Relaxed surfaces of Ta3MgZr2C6 (C2/m)

Miller indices refer to the conventional cell with roughly a = 5.6 Å, b = 9.6 Å, c = 5.6 Å, beta = 109.3°. A slab's termination, or an adsorbate's site, needn't be the most stable one. Unless it was free, the lattice is the bulk crystal's, which may come from another functional.

A (131) slab (24 C, 4 Mg, 12 Ta and 8 Zr atoms), relaxed in RPBE:
48
Lattice="7.2693 0 0 -2.9779 8.6788 0 0 0 21.9959" pbc="T T F"
C 4.321 1.454 7.442
C 5.781 4.303 7.525
C -0.041 7.254 7.536
C 7.097 0.104 7.616
Zr 2.092 0.76 7.603
C 1.282 2.962 7.58
Zr 3.514 3.672 7.613
C 2.671 5.856 7.596
Mg 4.947 6.542 7.553
Ta 6.411 2.214 7.728
Ta 0.586 5.106 7.716
Ta 2.01 8 7.72
Ta 7.168 0.015 9.823
C 6.466 2.203 9.8
C 0.621 5.088 9.785
C 2.051 7.97 9.798
C 1.999 0.795 9.855
Mg 4.22 1.503 9.856
Ta 1.357 2.938 9.887
C 3.439 3.71 9.862
Zr 5.64 4.414 9.899
Ta 2.769 5.836 9.873
C 4.857 6.586 9.928
Zr -0.197 7.288 9.882
C 7.185 0.04 12.067
Ta 2.004 0.791 12.123
Zr 6.403 2.213 12.097
C 1.334 2.917 12.134
Ta 3.416 3.689 12.108
Mg 0.553 5.123 12.14
C 2.774 5.831 12.141
Zr 1.992 8.017 12.114
C 4.152 1.539 12.211
C 5.576 4.423 12.196
Ta 4.875 6.611 12.172
C -0.256 7.335 12.198
Ta 4.187 1.52 14.279
Ta 5.632 4.412 14.268
Ta -0.215 7.305 14.276
Mg 7.095 0.085 14.443
C 2.102 0.771 14.399
Zr 1.259 2.954 14.383
C 3.491 3.665 14.415
Zr 2.681 5.867 14.393
C 4.945 6.522 14.38
C 6.261 2.324 14.471
C 1.836 8.051 14.459
C 0.452 5.172 14.554

A (131) slab with H added as an adsorbate (24 C, 1 H, 4 Mg, 12 Ta and 8 Zr atoms), relaxed in RPBE with the first 24 atoms held:
49
Lattice="7.2693 0 0 -2.9779 8.6788 0 0 0 21.9959" pbc="T T F"
C 4.321 1.454 6.192
C 1.282 2.962 6.33
C 5.781 4.303 6.275
C 2.671 5.856 6.346
Mg 4.947 6.542 6.303
C -0.041 7.254 6.286
C 7.097 0.104 6.366
Zr 2.092 0.76 6.353
Zr 3.514 3.672 6.363
Ta 6.411 2.214 6.478
Ta 0.586 5.106 6.466
Ta 2.01 8 6.47
C 0.621 5.088 8.535
C 2.051 7.97 8.548
Ta 7.168 0.015 8.573
C 1.999 0.795 8.605
Mg 4.22 1.503 8.606
C 6.466 2.203 8.55
Ta 1.357 2.938 8.637
C 3.439 3.71 8.612
Zr 5.64 4.414 8.649
Ta 2.769 5.836 8.623
Zr -0.197 7.288 8.632
C 4.857 6.586 8.678
C 7.177 0.041 10.81
Zr 6.396 2.213 10.837
Ta 3.412 3.698 10.841
Ta 1.999 0.793 10.865
C 1.326 2.919 10.879
C 5.569 4.421 10.937
Mg 0.546 5.119 10.881
C 2.769 5.829 10.899
Ta 4.87 6.607 10.897
Zr 2.001 8.008 10.872
C 4.148 1.535 10.965
C -0.259 7.325 10.962
Ta 4.146 1.574 13.017
Ta 5.622 4.4 13.011
Ta -0.284 7.265 13.014
Mg 7.147 0.12 13.137
C 2.102 0.783 13.146
Zr 1.238 2.96 13.123
Zr 2.696 5.825 13.123
C 4.946 6.529 13.142
C 6.262 2.338 13.217
C 3.484 3.671 13.181
C 0.441 5.178 13.294
C 1.868 8.087 13.313
H 2.247 7.974 14.366

A (131) slab with S added as an adsorbate (24 C, 4 Mg, 1 S, 12 Ta and 8 Zr atoms), relaxed in RPBE with the first 24 atoms held:
49
Lattice="7.2693 0 0 -2.9779 8.6788 0 0 0 21.9959" pbc="T T F"
C 4.321 1.454 6.192
C 1.282 2.962 6.33
C 5.781 4.303 6.275
C 2.671 5.856 6.346
Mg 4.947 6.542 6.303
C -0.041 7.254 6.286
C 7.097 0.104 6.366
Zr 2.092 0.76 6.353
Zr 3.514 3.672 6.363
Ta 6.411 2.214 6.478
Ta 0.586 5.106 6.466
Ta 2.01 8 6.47
C 0.621 5.088 8.535
C 2.051 7.97 8.548
Ta 7.168 0.015 8.573
C 1.999 0.795 8.605
Mg 4.22 1.503 8.606
C 6.466 2.203 8.55
Ta 1.357 2.938 8.637
C 3.439 3.71 8.612
Zr 5.64 4.414 8.649
Ta 2.769 5.836 8.623
Zr -0.197 7.288 8.632
C 4.857 6.586 8.678
C 7.184 0.042 10.804
Ta 2.002 0.794 10.844
Zr 1.984 8.029 10.849
Zr 6.375 2.228 10.906
C 1.335 2.923 10.886
Ta 3.435 3.683 10.87
C 5.571 4.427 10.945
Mg 0.546 5.125 10.882
C 2.769 5.843 10.88
Ta 4.865 6.614 10.893
C -0.256 7.341 10.933
C 4.15 1.542 10.965
Ta -0.216 7.31 13.006
Mg 7.139 0.023 13.148
Ta 4.119 1.484 13.081
Zr 1.299 2.98 13.124
C 3.451 3.688 13.138
Ta 5.621 4.494 13.061
Zr 2.669 5.883 13.124
C 4.956 6.517 13.137
C 2.101 0.768 13.155
C 6.331 2.233 13.157
C 1.829 8.054 13.208
C 0.449 5.184 13.29
S 5.807 2.564 14.844

A (131) slab with S added as an adsorbate (24 C, 4 Mg, 1 S, 12 Ta and 8 Zr atoms), relaxed in RPBE with the first 24 atoms held:
49
Lattice="7.2693 0 0 -2.9779 8.6788 0 0 0 21.9959" pbc="T T F"
C 4.321 1.454 6.192
C 1.282 2.962 6.33
C 5.781 4.303 6.275
C 2.671 5.856 6.346
Mg 4.947 6.542 6.303
C -0.041 7.254 6.286
C 7.097 0.104 6.366
Zr 2.092 0.76 6.353
Zr 3.514 3.672 6.363
Ta 6.411 2.214 6.478
Ta 0.586 5.106 6.466
Ta 2.01 8 6.47
C 0.621 5.088 8.535
C 2.051 7.97 8.548
Ta 7.168 0.015 8.573
C 1.999 0.795 8.605
Mg 4.22 1.503 8.606
C 6.466 2.203 8.55
Ta 1.357 2.938 8.637
C 3.439 3.71 8.612
Zr 5.64 4.414 8.649
Ta 2.769 5.836 8.623
Zr -0.197 7.288 8.632
C 4.857 6.586 8.678
C 7.186 0.049 10.804
Ta 2.003 0.79 10.847
Zr 6.401 2.214 10.83
Zr 2.008 8.017 10.846
C 4.157 1.537 10.948
C 1.336 2.913 10.876
Ta 3.417 3.683 10.853
Mg 0.552 5.123 10.895
C 2.78 5.827 10.893
C 5.575 4.431 10.955
Ta 4.88 6.575 10.985
C -0.242 7.336 10.954
Ta 4.174 1.522 13.011
Ta -0.145 7.34 13.033
Zr 1.267 2.941 13.119
C 3.475 3.635 13.148
Ta 5.641 4.348 13.074
C 4.916 6.609 13.086
Mg 7.068 0.16 13.152
C 2.104 0.769 13.15
C 6.257 2.333 13.218
Zr 2.648 5.836 13.188
C 1.835 8.059 13.205
C 0.463 5.17 13.3
S 4.843 6.182 14.821

A (131) slab with S added as an adsorbate (24 C, 4 Mg, 1 S, 12 Ta and 8 Zr atoms), relaxed in RPBE with the first 24 atoms held:
49
Lattice="7.2693 0 0 -2.9779 8.6788 0 0 0 21.9959" pbc="T T F"
C 4.321 1.454 6.192
C 1.282 2.962 6.33
C 5.781 4.303 6.275
C 2.671 5.856 6.346
Mg 4.947 6.542 6.303
C -0.041 7.254 6.286
C 7.097 0.104 6.366
Zr 2.092 0.76 6.353
Zr 3.514 3.672 6.363
Ta 6.411 2.214 6.478
Ta 0.586 5.106 6.466
Ta 2.01 8 6.47
C 0.621 5.088 8.535
C 2.051 7.97 8.548
Ta 7.168 0.015 8.573
C 1.999 0.795 8.605
Mg 4.22 1.503 8.606
C 6.466 2.203 8.55
Ta 1.357 2.938 8.637
C 3.439 3.71 8.612
Zr 5.64 4.414 8.649
Ta 2.769 5.836 8.623
Zr -0.197 7.288 8.632
C 4.857 6.586 8.678
C 7.183 0.043 10.813
Ta 2.003 0.801 10.848
Zr 6.413 2.211 10.843
C 4.158 1.54 10.943
C 1.333 2.922 10.899
Ta 3.4 3.69 10.872
C 5.587 4.425 10.945
Mg 0.574 5.116 10.907
C 2.766 5.835 10.895
Ta 4.861 6.615 10.924
Zr 1.993 8.019 10.859
C -0.256 7.337 10.953
Ta 4.205 1.528 13.012
Ta 5.579 4.386 12.998
Ta -0.244 7.389 13.01
C 3.527 3.64 13.124
C 4.925 6.527 13.121
Mg 7.077 0.095 13.198
C 2.09 0.776 13.164
C 6.25 2.315 13.22
Zr 1.274 2.923 13.211
Zr 2.711 5.893 13.218
C 1.824 8.058 13.202
C 0.399 5.202 13.387
S 1.114 4.835 15.042

A (10-1) slab (24 C, 4 Mg, 12 Ta and 8 Zr atoms), relaxed in RPBE:
48
Lattice="6.5161 0 0 0 9.6741 0 0 0 22.0076" pbc="T T F"
C 3.365 0 7.433
C 3.393 3.2 7.54
C 3.393 6.474 7.54
C 6.489 0 7.593
Zr 1.655 1.63 7.608
C 6.442 3.208 7.604
Mg 1.663 4.837 7.555
C 6.442 6.466 7.604
Zr 1.655 8.044 7.608
Ta 4.891 1.612 7.736
Ta 4.917 4.837 7.71
Ta 4.891 8.062 7.736
Ta 0.036 0 9.849
C 4.949 1.616 9.807
C 4.945 4.837 9.786
C 4.949 8.058 9.807
Mg 3.247 0 9.856
C 1.564 1.628 9.86
Zr 3.231 3.231 9.895
Ta 0.022 3.26 9.879
C 1.56 4.837 9.936
Ta 0.022 6.414 9.879
Zr 3.231 6.443 9.895
C 1.564 8.046 9.86
C 0.039 0 12.071
Ta 1.576 1.577 12.128
Zr 4.884 1.606 12.112
C 0.034 3.209 12.148
C 0.034 6.465 12.148
Ta 1.576 8.098 12.128
Zr 4.884 8.068 12.112
C 3.169 0 12.222
C 3.166 3.221 12.2
Ta 1.562 4.837 12.158
Mg 4.868 4.837 12.151
C 3.166 6.453 12.2
Ta 3.198 0 14.298
Ta 3.224 3.225 14.272
Ta 3.224 6.449 14.272
C 1.672 1.629 14.403
Zr 6.46 3.207 14.4
C 1.625 4.837 14.414
Zr 6.46 6.467 14.4
C 1.672 8.045 14.403
Mg 6.451 0 14.452
C 4.722 1.637 14.467
C 4.722 8.037 14.467
C 4.75 4.837 14.575

A (10-1) slab with H added as an adsorbate (24 C, 1 H, 4 Mg, 12 Ta and 8 Zr atoms), relaxed in RPBE with the first 24 atoms held:
49
Lattice="6.5161 0 0 0 9.6741 0 0 0 22.0076" pbc="T T F"
C 3.365 0 6.183
C 6.489 0 6.343
C 3.393 3.2 6.29
Mg 1.663 4.837 6.305
C 3.393 6.474 6.29
Zr 1.655 1.63 6.358
C 6.442 3.208 6.354
C 6.442 6.466 6.354
Zr 1.655 8.044 6.358
Ta 4.891 1.612 6.486
Ta 4.917 4.837 6.46
Ta 4.891 8.062 6.486
C 4.945 4.837 8.536
Ta 0.036 0 8.599
Mg 3.247 0 8.606
C 1.564 1.628 8.61
C 4.949 1.616 8.557
Zr 3.231 3.231 8.645
Ta 0.022 3.26 8.629
Ta 0.022 6.414 8.629
Zr 3.231 6.443 8.645
C 1.564 8.046 8.61
C 4.949 8.058 8.557
C 1.56 4.837 8.686
C 0.03 0.001 10.819
Ta 1.565 1.587 10.846
Zr 4.877 1.615 10.857
C 0.028 3.207 10.897
C 3.159 3.22 10.943
Ta 1.567 4.819 10.895
Mg 4.867 4.834 10.893
C 0.027 6.462 10.896
Ta 1.574 8.096 10.878
Zr 4.891 8.071 10.872
C 3.165 0.005 10.974
C 3.171 6.455 10.958
Ta 3.136 0.061 13.037
Ta 3.22 3.224 13.018
Ta 3.185 6.404 13.008
Mg 6.48 0.045 13.142
Zr 6.45 3.204 13.147
Zr 6.487 6.428 13.127
C 1.664 8.031 13.137
C 1.667 1.631 13.18
C 4.708 1.629 13.217
C 1.621 4.839 13.178
C 4.739 4.826 13.324
C 4.732 8.059 13.322
H 5.156 8.125 14.363

A (10-1) slab with S added as an adsorbate (24 C, 4 Mg, 1 S, 12 Ta and 8 Zr atoms), relaxed in RPBE with the first 24 atoms held:
49
Lattice="6.5161 0 0 0 9.6741 0 0 0 22.0076" pbc="T T F"
C 3.365 0 6.183
C 6.489 0 6.343
C 3.393 3.2 6.29
Mg 1.663 4.837 6.305
C 3.393 6.474 6.29
Zr 1.655 1.63 6.358
C 6.442 3.208 6.354
C 6.442 6.466 6.354
Zr 1.655 8.044 6.358
Ta 4.891 1.612 6.486
Ta 4.917 4.837 6.46
Ta 4.891 8.062 6.486
C 4.945 4.837 8.536
Ta 0.036 0 8.599
Mg 3.247 0 8.606
C 1.564 1.628 8.61
C 4.949 1.616 8.557
Zr 3.231 3.231 8.645
Ta 0.022 3.26 8.629
Ta 0.022 6.414 8.629
Zr 3.231 6.443 8.645
C 1.564 8.046 8.61
C 4.949 8.058 8.557
C 1.56 4.837 8.686
Ta 1.58 8.099 10.848
Zr 4.889 8.064 10.841
C 0.041 9.672 10.814
Zr 4.886 1.613 10.865
C 0.034 3.214 10.895
Ta 1.571 4.83 10.91
Mg 4.871 4.834 10.888
C 0.035 6.468 10.888
C 3.172 6.452 10.939
Ta 1.586 1.6 10.975
C 3.162 3.22 10.955
C 3.181 9.669 10.977
Ta 3.212 6.449 13.002
C 1.615 1.567 13.088
Ta 3.279 3.276 13.08
Zr 6.482 6.48 13.129
Ta 3.263 9.594 13.057
C 4.731 1.658 13.223
Zr 6.431 3.243 13.204
C 1.626 4.88 13.15
C 4.723 8.039 13.209
C 1.686 8.052 13.169
Mg 6.405 9.631 13.168
C 4.753 4.835 13.313
S 1.771 2.013 14.817

A (10-1) slab with S added as an adsorbate (24 C, 4 Mg, 1 S, 12 Ta and 8 Zr atoms), relaxed in RPBE with the first 24 atoms held:
49
Lattice="6.5161 0 0 0 9.6741 0 0 0 22.0076" pbc="T T F"
C 3.365 0 6.183
C 6.489 0 6.343
C 3.393 3.2 6.29
Mg 1.663 4.837 6.305
C 3.393 6.474 6.29
Zr 1.655 1.63 6.358
C 6.442 3.208 6.354
C 6.442 6.466 6.354
Zr 1.655 8.044 6.358
Ta 4.891 1.612 6.486
Ta 4.917 4.837 6.46
Ta 4.891 8.062 6.486
C 4.945 4.837 8.536
Ta 0.036 0 8.599
Mg 3.247 0 8.606
C 1.564 1.628 8.61
C 4.949 1.616 8.557
Zr 3.231 3.231 8.645
Ta 0.022 3.26 8.629
Ta 0.022 6.414 8.629
Zr 3.231 6.443 8.645
C 1.564 8.046 8.61
C 4.949 8.058 8.557
C 1.56 4.837 8.686
C 0.034 0.001 10.812
Ta 1.573 1.581 10.853
Zr 4.875 1.605 10.852
C 0.029 3.207 10.888
C 3.163 3.217 10.938
Ta 1.563 4.825 10.892
Mg 4.865 4.841 10.898
C 0.033 6.46 10.898
Ta 1.585 8.097 10.894
Zr 4.859 8.065 10.925
C 3.161 0.005 10.975
C 3.16 6.45 10.955
Ta 3.234 3.224 13.01
Ta 3.145 0.063 13.091
Zr 6.452 3.201 13.131
Ta 3.181 6.39 13.065
C 1.639 8.035 13.123
C 4.799 8.084 13.143
Mg 6.502 0.039 13.167
C 1.674 1.632 13.163
C 4.713 1.637 13.217
C 1.63 4.842 13.167
Zr 6.496 6.444 13.156
C 4.742 4.823 13.321
S 4.299 7.968 14.86
